Relaxed crystal structures

NiPdSi2 (P21/m), relaxed in PBEsol:
{"group": "P2_1/m", "cell": {"a": 5.34, "b": 3.404, "c": 5.819, "beta": 90.48}, "sites": [["Ni", "2e", 0.0084, 0.25, 0.3116], ["Pd", "2e", 0.5049, 0.25, 0.194], ["Si", "2e", 0.1598, 0.25, 0.9183], ["Si", "2e", 0.7026, 0.25, 0.5793]]}
